Relaxed surfaces of AlHfTi6Mn8 (Pm-3m)

Miller indices refer to the conventional cell with roughly a = 6.1 Å. A slab's termination, or an adsorbate's site, needn't be the most stable one. Unless it was free, the lattice is the bulk crystal's, which may come from another functional.

A (100) slab (2 Al, 2 Hf, 16 Mn and 12 Ti atoms, net moment 28.5 μB), relaxed in r2SCAN with the first 16 atoms held:
32
Lattice="6.2012 0 0 0 6.2012 0 0 0 25.8855" pbc="T T F"
Ti 0 0 10.601
Ti 3.101 0 10.601
Ti 0 3.101 10.601
Hf 3.101 3.101 10.601
Mn 1.517 1.517 12.184
Mn 4.684 1.517 12.184
Mn 1.517 4.684 12.184
Mn 4.684 4.684 12.184
Al 0 0 13.701
Ti 3.101 0 13.701
Ti 0 3.101 13.701
Ti 3.101 3.101 13.701
Mn 1.517 1.517 15.218
Mn 4.684 1.517 15.218
Mn 1.517 4.684 15.218
Mn 4.684 4.684 15.218
Ti 3.101 0 7.629
Ti 0 3.101 7.629
Al 0 0 7.654
Ti 3.101 3.101 7.728
Mn 1.538 1.538 9.019
Mn 4.663 1.538 9.019
Mn 1.538 4.663 9.019
Mn 4.663 4.663 9.019
Ti 0 0 16.841
Ti 3.101 0 16.87
Ti 0 3.101 16.87
Hf 3.101 3.101 16.859
Mn 1.486 1.486 18.555
Mn 4.716 1.486 18.555
Mn 1.486 4.716 18.555
Mn 4.716 4.716 18.555

A (100) slab (2 Al, 2 Hf, 16 Mn and 12 Ti atoms, net moment 28.7 μB), relaxed in r2SCAN with the first 16 atoms held:
32
Lattice="6.2012 0 0 0 6.2012 0 0 0 25.8186" pbc="T T F"
Mn 1.517 1.517 10.534
Mn 4.684 1.517 10.534
Mn 1.517 4.684 10.534
Mn 4.684 4.684 10.534
Ti 0 0 12.117
Ti 3.101 0 12.117
Ti 0 3.101 12.117
Hf 3.101 3.101 12.117
Mn 1.517 1.517 13.701
Mn 4.684 1.517 13.701
Mn 1.517 4.684 13.701
Mn 4.684 4.684 13.701
Al 0 0 15.218
Ti 3.101 0 15.218
Ti 0 3.101 15.218
Ti 3.101 3.101 15.218
Mn 1.571 1.571 7.359
Mn 4.63 1.571 7.359
Mn 1.571 4.63 7.359
Mn 4.63 4.63 7.359
Al 0 0 8.965
Ti 3.101 0 8.971
Ti 0 3.101 8.971
Ti 3.101 3.101 9.012
Mn 1.544 1.544 16.729
Mn 4.658 1.544 16.729
Mn 1.544 4.658 16.729
Mn 4.658 4.658 16.729
Ti 0 0 18.074
Ti 3.101 0 18.121
Ti 0 3.101 18.121
Hf 3.101 3.101 18.254

A (110) slab (3 Al, 3 Hf, 24 Mn and 18 Ti atoms, net moment 41.6 μB), relaxed in r2SCAN with the first 16 atoms held:
48
Lattice="6.2012 0 0 0 8.7698 0 0 0 26.0095" pbc="T T F"
Ti 0 2.192 11.932
Ti 3.101 2.192 11.932
Mn 1.517 4.385 11.885
Mn 4.684 4.385 11.885
Ti 0 6.577 11.932
Ti 3.101 6.577 11.932
Mn 1.517 0 11.98
Mn 4.684 0 11.98
Al 0 0 14.125
Ti 3.101 0 14.125
Mn 1.517 2.145 14.125
Mn 4.684 2.145 14.125
Ti 0 4.385 14.125
Hf 3.101 4.385 14.125
Mn 1.517 6.625 14.125
Mn 4.684 6.625 14.125
Ti 0 2.308 7.436
Ti 0 6.462 7.436
Mn 1.419 0 7.549
Mn 4.783 0 7.549
Ti 3.101 2.221 7.559
Ti 3.101 6.549 7.559
Mn 1.546 4.385 7.731
Mn 4.655 4.385 7.731
Hf 3.101 0 9.71
Mn 1.492 2.239 9.685
Mn 4.709 2.239 9.685
Mn 1.492 6.531 9.685
Mn 4.709 6.531 9.685
Ti 0 0 9.771
Al 0 4.385 9.81
Ti 3.101 4.385 9.801
Ti 0 2.183 16.238
Ti 0 6.587 16.238
Ti 3.101 2.158 16.306
Mn 1.56 4.385 16.331
Mn 4.641 4.385 16.331
Ti 3.101 6.612 16.306
Mn 1.522 0 16.371
Mn 4.679 0 16.371
Mn 1.46 2.201 18.355
Mn 4.741 2.201 18.355
Al 0 4.385 18.405
Ti 3.101 4.385 18.414
Mn 1.46 6.568 18.355
Mn 4.741 6.568 18.355
Ti 0 0 18.599
Hf 3.101 0 18.643

A (210) slab (4 Al, 4 Hf, 32 Mn and 24 Ti atoms, net moment 59 μB), relaxed in r2SCAN with the first 24 atoms held:
64
Lattice="6.2012 0 0 0 13.8662 0 0 0 26.8312" pbc="T T F"
Ti 0 5.546 11.66
Ti 3.101 5.546 11.66
Ti 0 12.48 11.66
Hf 3.101 12.48 11.66
Mn 1.517 7.641 12.308
Mn 4.684 7.641 12.308
Mn 1.517 0.738 12.368
Mn 4.684 0.738 12.368
Al 0 2.773 13.046
Ti 3.101 2.773 13.046
Ti 0 9.706 13.046
Ti 3.101 9.706 13.046
Mn 1.517 4.808 13.725
Mn 4.684 4.808 13.725
Mn 1.517 11.771 13.785
Mn 4.684 11.771 13.785
Ti 0 0 14.433
Ti 3.101 0 14.433
Ti 0 6.933 14.433
Hf 3.101 6.933 14.433
Mn 1.517 2.095 15.082
Mn 4.684 2.095 15.082
Mn 1.517 9.058 15.141
Mn 4.684 9.058 15.141
Al 0 13.699 7.694
Ti 3.101 13.728 7.718
Mn 1.447 1.951 8.294
Mn 4.754 1.951 8.294
Ti 0 4.16 8.787
Hf 3.101 4.181 8.757
Ti 0 11.063 9.032
Ti 3.101 11.167 9.072
Mn 1.543 13.099 9.592
Mn 4.658 13.099 9.592
Mn 1.488 6.243 9.681
Mn 4.713 6.243 9.681
Ti 0 1.319 10.338
Ti 3.101 1.359 10.259
Al 0 8.387 10.343
Ti 3.101 8.404 10.268
Mn 1.526 3.469 10.897
Mn 4.676 3.469 10.897
Mn 1.528 10.37 10.971
Mn 4.673 10.37 10.971
Ti 0 4.117 15.81
Ti 3.101 4.191 15.824
Al 0 11.121 15.77
Ti 3.101 11.102 15.814
Mn 1.518 13.165 16.466
Mn 4.683 13.165 16.466
Mn 1.449 6.242 16.572
Mn 4.752 6.242 16.572
Hf 3.101 1.481 17.233
Ti 3.101 8.421 17.157
Ti 0 1.479 17.275
Ti 0 8.422 17.262
Mn 1.51 10.561 17.822
Mn 4.691 10.561 17.822
Mn 1.503 3.711 18.018
Mn 4.698 3.711 18.018
Ti 3.101 12.686 18.524
Ti 0 12.763 18.521
Mn 1.522 1.08 19.468
Mn 4.679 1.08 19.468

A (310) slab (6 Al, 6 Hf, 48 Mn and 36 Ti atoms, net moment 87.4 μB), relaxed in r2SCAN with the first 40 atoms held:
96
Lattice="6.2012 0 0 0 19.6098 0 0 0 28.7057" pbc="T T F"
Mn 1.517 14.729 12.339
Mn 4.684 14.729 12.339
Ti 0 0 12.381
Hf 3.101 0 12.381
Mn 1.517 4.881 12.424
Mn 4.684 4.881 12.424
Al 0 9.805 12.381
Ti 3.101 9.805 12.381
Mn 1.517 11.724 13.341
Mn 4.684 11.724 13.341
Mn 1.517 2.003 13.383
Mn 4.684 2.003 13.383
Ti 0 6.863 13.362
Ti 3.101 6.863 13.362
Ti 0 16.668 13.362
Ti 3.101 16.668 13.362
Al 0 3.922 14.342
Ti 3.101 3.922 14.342
Mn 1.517 8.846 14.3
Mn 4.684 8.846 14.3
Ti 0 13.727 14.342
Hf 3.101 13.727 14.342
Mn 1.517 18.608 14.385
Mn 4.684 18.608 14.385
Ti 0 0.98 15.323
Ti 3.101 0.98 15.323
Mn 1.517 5.841 15.302
Mn 4.684 5.841 15.302
Ti 0 10.785 15.323
Ti 3.101 10.785 15.323
Mn 1.517 15.73 15.344
Mn 4.684 15.73 15.344
Mn 1.517 2.963 16.261
Mn 4.684 2.963 16.261
Ti 0 7.844 16.303
Hf 3.101 7.844 16.303
Mn 1.517 12.725 16.346
Mn 4.684 12.725 16.346
Al 0 17.649 16.303
Ti 3.101 17.649 16.303
Mn 1.531 19.328 7.492
Mn 4.67 19.328 7.492
Mn 1.559 16.538 8.391
Mn 4.642 16.538 8.391
Al 0 1.733 8.488
Ti 3.101 1.802 8.526
Mn 1.555 13.626 9.341
Mn 4.646 13.626 9.341
Mn 1.432 3.789 9.507
Mn 4.769 3.789 9.507
Ti 0 18.507 9.474
Ti 3.101 18.507 9.492
Mn 1.54 10.71 10.319
Mn 4.661 10.71 10.319
Mn 1.561 0.939 10.39
Mn 4.64 0.939 10.39
Ti 0 5.897 10.405
Hf 3.101 5.875 10.369
Al 0 15.623 10.395
Ti 3.101 15.618 10.396
Ti 3.101 2.959 11.38
Mn 1.506 7.894 11.447
Mn 4.695 7.894 11.447
Ti 0 12.71 11.363
Ti 3.101 12.715 11.38
Mn 1.512 17.559 11.426
Mn 4.689 17.559 11.426
Ti 0 2.874 11.462
Mn 1.549 19.603 17.234
Mn 4.653 19.603 17.234
Ti 0 4.745 17.308
Ti 3.101 4.877 17.262
Ti 0 14.764 17.261
Ti 3.101 14.755 17.279
Mn 1.462 9.845 17.359
Mn 4.739 9.845 17.359
Ti 0 1.888 18.143
Hf 3.101 1.976 18.212
Ti 3.101 11.796 18.235
Al 0 11.862 18.24
Mn 1.551 16.712 18.209
Mn 4.65 16.712 18.209
Mn 1.438 6.885 18.291
Mn 4.763 6.885 18.291
Ti 0 18.582 18.982
Ti 3.101 18.638 19.033
Ti 3.101 8.953 19.177
Mn 1.55 13.792 19.156
Mn 4.652 13.792 19.156
Ti 0 8.927 19.36
Ti 0 15.782 20.064
Mn 1.52 10.988 20.187
Mn 4.681 10.988 20.187
Hf 3.101 15.789 20.181
Ti 3.101 13.009 21.015
Ti 0 13.113 20.997
